Relaxed point defects in Mo3Al8 (C2/m)

Each is one defect in a periodic cell, named by the atoms that it adds and removes. Nearby atoms may have rearranged, and its site needn't be the most stable one. Unless it was free, the lattice is the bulk crystal's, which may come from another functional.

One interstitial H atom (Al16HMo6), relaxed in r2SCAN with the lattice free:
23
Lattice="4.5758 -1.8254 -0.0079 4.5756 5.4755 -0.0088 -1.8938 3.6492 9.8884" pbc="T T T"
Al 1.931 1.815 0.828
Al 6.505 3.657 0.809
Al 3.889 -0.008 1.728
Al 3.89 3.656 1.729
Al 5.778 1.823 2.608
Al 5.774 5.475 2.65
Mo 3.069 1.824 3.325
Mo 3.058 5.475 3.34
Al 0.397 1.937 4.474
Al 4.986 3.532 4.467
H 4.501 5.469 4.58
Al 2.387 3.622 5.338
Al 6.942 5.501 5.322
Mo 4.242 5.473 6.44
Mo 4.235 1.821 6.463
Al 1.538 1.822 7.128
Al 1.542 5.473 7.101
Al 3.418 3.653 8.064
Al 3.412 7.292 8.061
Al 0.802 3.653 8.949
Al 5.379 5.468 8.951
Mo -1.87 3.649 9.846
Mo 2.701 5.472 9.852
